Relaxed structures: Pnma MoO3(100) on I4/mcm SrS2(001)

5 cells of MoO3(100) on 2 of SrS2(001), with [012] along [1-10]; the film is strained by +4.7% and −1.1% in the plane and −2.4% along its normal. The learned potential PET-MAD placed the film on the substrate, for up to three pairs of terminations. DFT then relaxed up to 6 Å on each side of the interface, with the rest of the substrate held and the rest of the film rigid, and the same atoms of each slab alone.

The interface (30 Mo, 90 O, 40 S and 20 Sr atoms), relaxed in r2SCAN+rVV10:
180
Lattice="6.1029 6.1029 0 -6.1029 6.1029 0 0 0 53.76" pbc="T T F"
S -2.317 5.364 7.395
S 3.786 5.364 7.395
S -3.787 6.848 7.396
S 2.316 6.848 7.396
Sr -3.047 3.053 9.019
Sr 0.003 6.098 9.011
Sr -3.047 9.156 9.019
Sr 0.003 12.201 9.011
S 0.743 2.308 10.866
S -0.744 3.8 10.873
S 0.743 8.41 10.866
S -0.744 9.903 10.873
S -3.799 5.358 10.971
S 2.304 5.358 10.971
S -2.304 6.846 10.971
S 3.799 6.846 10.971
Sr 0 0 12.84
Sr -3.051 3.051 12.84
Sr 3.051 3.051 12.84
Sr 0 6.103 12.84
S -0.743 2.308 14.748
S 0.743 3.795 14.748
S -2.308 5.359 14.748
S 3.795 5.359 14.748
S -3.795 6.846 14.748
S 2.308 6.846 14.748
S -0.743 8.411 14.748
S 0.743 9.898 14.748
Sr 0 0 16.657
Sr -3.051 3.051 16.657
Sr 3.051 3.051 16.657
Sr 0 6.103 16.657
S 0.743 2.308 18.566
S -0.743 3.795 18.566
S -3.795 5.359 18.566
S 2.308 5.359 18.566
S -2.308 6.846 18.566
S 3.795 6.846 18.566
S 0.743 8.411 18.566
S -0.743 9.898 18.566
Sr 0 0 20.475
Sr -3.051 3.051 20.475
Sr 3.051 3.051 20.475
Sr 0 6.103 20.475
S -2.376 5.46 22.147
S 3.842 5.289 22.22
S 2.398 6.806 22.165
S -3.879 6.893 22.224
S -0.809 2.434 22.519
S 0.77 3.854 22.534
S -0.621 8.332 22.506
S 0.77 9.931 22.536
Sr -2.948 8.855 24.337
Sr 5.709 6.108 24.374
Sr -2.966 3.655 24.466
Sr 0.691 6.311 24.524
S -1.988 6.169 25.434
S 3.401 7.208 25.631
S -3.968 6.482 25.659
S 3.033 5.195 25.769
O 0.214 3.26 26.947
O 5.496 5.564 27.049
O -2.165 8.465 26.985
O -3.405 4.133 27.068
O 1.004 6.993 27.056
Mo 0.275 3.367 28.633
Mo -3.361 4.586 28.71
Mo 5.197 5.828 28.698
O -2.794 6.26 28.658
Mo 1.453 7.024 28.7
Mo -2.147 8.345 28.676
O -0.356 1.405 28.869
O 0.847 5.028 28.872
O 2.032 8.656 28.938
O 3.294 6.26 28.958
O -1.563 9.977 29.006
O 2.074 2.596 29.097
O -1.581 3.809 29.135
O -0.452 7.496 29.19
O 0.905 11.144 29.181
O 0.214 3.143 30.949
O -3.428 4.365 30.914
O 5.105 5.615 30.927
O 1.421 6.784 30.908
O -2.25 8.016 30.957
O 2.661 4.348 31.175
O -1.028 5.546 31.198
O -4.673 6.782 31.194
O 3.859 7.988 31.176
O 0.204 9.22 31.203
Mo 1.97 2.334 31.415
Mo -1.662 3.537 31.414
Mo 3.195 6.008 31.414
Mo -0.502 7.207 31.411
Mo 0.759 10.869 31.409
O 2.021 2.481 33.074
O -1.641 3.702 33.074
O 3.242 6.143 33.074
O -0.42 7.363 33.074
O 0.8 11.025 33.074
O -0.421 1.259 33.625
O 0.8 4.921 33.625
O -2.862 6.141 33.625
O 2.02 8.582 33.625
O -1.641 9.803 33.625
Mo -0.462 1.12 35.293
Mo 0.759 4.782 35.293
Mo -2.903 6.002 35.293
Mo 1.979 8.443 35.293
Mo -1.682 9.664 35.293
O 0.178 3.151 35.519
O -3.484 4.372 35.519
O 5.06 5.593 35.519
O 1.398 6.813 35.519
O -2.263 8.034 35.519
O 2.642 4.397 35.751
O -1.02 5.618 35.751
O -4.682 6.838 35.751
O 3.862 8.059 35.751
O 0.2 9.28 35.751
O -0.389 1.391 37.585
O 0.831 5.052 37.585
O -2.831 6.273 37.585
O 2.052 8.714 37.585
O -1.61 9.935 37.585
O 2.07 2.642 37.819
O -1.591 3.863 37.819
O 3.291 6.304 37.819
O -0.371 7.524 37.819
O 0.85 11.186 37.819
Mo -2.159 2.228 38.043
Mo 2.724 4.669 38.043
Mo -0.938 5.89 38.043
Mo -4.6 7.11 38.043
Mo 0.283 9.551 38.043
O 2.681 4.524 39.71
O -0.981 5.744 39.71
O -4.643 6.965 39.71
O 3.901 8.185 39.71
O 0.239 9.406 39.71
O 0.239 3.304 40.271
O -3.423 4.524 40.271
O 5.121 5.745 40.271
O 1.459 6.965 40.271
O -2.203 8.186 40.271
Mo 0.282 3.448 41.935
Mo -3.379 4.669 41.935
Mo 5.165 5.889 41.935
Mo 1.503 7.11 41.935
Mo -2.159 8.33 41.935
O -0.391 1.433 42.164
O 0.83 5.095 42.164
O -2.832 6.316 42.164
O 2.051 8.757 42.164
O -1.611 9.977 42.164
O 2.042 2.623 42.388
O -1.619 3.844 42.388
O 3.263 6.285 42.388
O -0.399 7.506 42.388
O 0.822 11.167 42.388
O 0.195 3.197 44.242
O -3.466 4.418 44.242
O 5.077 5.638 44.242
O 1.416 6.859 44.242
O -2.246 8.079 44.242
O 2.618 4.386 44.482
O -1.044 5.606 44.482
O -4.706 6.827 44.482
O 3.838 8.047 44.482
O 0.176 9.268 44.482
Mo 1.993 2.362 44.704
Mo -1.669 3.583 44.704
Mo 3.213 6.024 44.704
Mo -0.449 7.244 44.704
Mo 0.772 10.906 44.704
O 2.03 2.521 46.361
O -1.632 3.741 46.361
O 3.25 6.182 46.361
O -0.411 7.403 46.361
O 0.809 11.064 46.361

The strained slab of Pnma MoO3(100) alone (30 Mo and 90 O atoms), relaxed in r2SCAN+rVV10:
120
Lattice="6.1029 6.1029 0 -6.1029 6.1029 0 0 0 33.6" pbc="T T F"
O 0.281 3.289 7.119
O -3.38 4.51 7.119
O 5.164 5.73 7.119
O 1.502 6.952 7.119
O -2.16 8.171 7.119
Mo 0.311 3.443 8.777
Mo -3.351 4.664 8.776
Mo 5.193 5.884 8.776
Mo 1.531 7.105 8.776
Mo -2.13 8.325 8.777
O -0.29 1.409 9.004
O 0.93 5.071 9.005
O -2.731 6.292 9.004
O 2.152 8.733 9.004
O -1.51 9.953 9.004
O 2.128 2.598 9.233
O -1.533 3.818 9.233
O 3.349 6.26 9.233
O -0.313 7.48 9.233
O 0.908 11.142 9.233
O 0.285 3.165 11.087
O -3.377 4.385 11.086
O 5.167 5.607 11.087
O 1.505 6.826 11.086
O -2.156 8.048 11.087
O 2.724 4.349 11.313
O -0.937 5.569 11.313
O -4.599 6.79 11.312
O 3.945 8.01 11.312
O 0.283 9.231 11.312
Mo 1.98 2.358 11.543
Mo -1.682 3.579 11.543
Mo 3.2 6.02 11.543
Mo -0.461 7.24 11.543
Mo 0.759 10.902 11.543
O 2.057 2.502 13.205
O -1.605 3.722 13.205
O 3.277 6.163 13.205
O -0.384 7.384 13.205
O 0.836 11.046 13.205
O -0.385 1.28 13.756
O 0.835 4.942 13.756
O -2.826 6.162 13.756
O 2.056 8.603 13.756
O -1.606 9.824 13.756
Mo -0.426 1.141 15.424
Mo 0.794 4.802 15.424
Mo -2.867 6.023 15.424
Mo 2.015 8.464 15.424
Mo -1.647 9.685 15.424
O 0.213 3.172 15.65
O -3.448 4.393 15.65
O 5.096 5.613 15.65
O 1.434 6.834 15.65
O -2.228 8.054 15.65
O 2.677 4.418 15.882
O -0.985 5.639 15.882
O -4.646 6.859 15.882
O 3.898 8.08 15.882
O 0.236 9.3 15.882
O -0.354 1.411 17.716
O 0.867 5.073 17.716
O -2.795 6.294 17.716
O 2.087 8.735 17.716
O -1.574 9.955 17.716
O 2.106 2.663 17.95
O -1.556 3.883 17.95
O 3.327 6.325 17.95
O -0.335 7.545 17.95
O 0.885 11.207 17.95
Mo -2.123 2.249 18.174
Mo 2.759 4.69 18.174
Mo -0.902 5.91 18.174
Mo -4.564 7.131 18.174
Mo 0.318 9.572 18.174
O 2.716 4.544 19.842
O -0.946 5.765 19.842
O -4.607 6.986 19.842
O 3.937 8.206 19.842
O 0.275 9.427 19.842
O 0.274 3.325 20.402
O -3.387 4.545 20.402
O 5.156 5.766 20.402
O 1.495 6.986 20.402
O -2.167 8.207 20.402
Mo 0.318 3.469 22.066
Mo -3.344 4.689 22.066
Mo 5.2 5.91 22.066
Mo 1.539 7.13 22.066
Mo -2.123 8.351 22.066
O -0.355 1.454 22.296
O 0.866 5.116 22.296
O -2.796 6.336 22.296
O 2.086 8.778 22.296
O -1.575 9.998 22.296
O 2.078 2.644 22.519
O -1.584 3.865 22.519
O 3.299 6.306 22.519
O -0.363 7.526 22.519
O 0.858 11.188 22.519
O 0.231 3.218 24.373
O -3.431 4.438 24.373
O 5.113 5.659 24.373
O 1.451 6.88 24.373
O -2.21 8.1 24.373
O 2.653 4.407 24.613
O -1.008 5.627 24.613
O -4.67 6.848 24.613
O 3.874 8.068 24.613
O 0.212 9.289 24.613
Mo 2.028 2.383 24.836
Mo -1.634 3.604 24.836
Mo 3.249 6.045 24.836
Mo -0.413 7.265 24.836
Mo 0.808 10.927 24.836
O 2.065 2.541 26.492
O -1.596 3.762 26.492
O 3.286 6.203 26.492
O -0.376 7.424 26.492
O 0.845 11.085 26.492
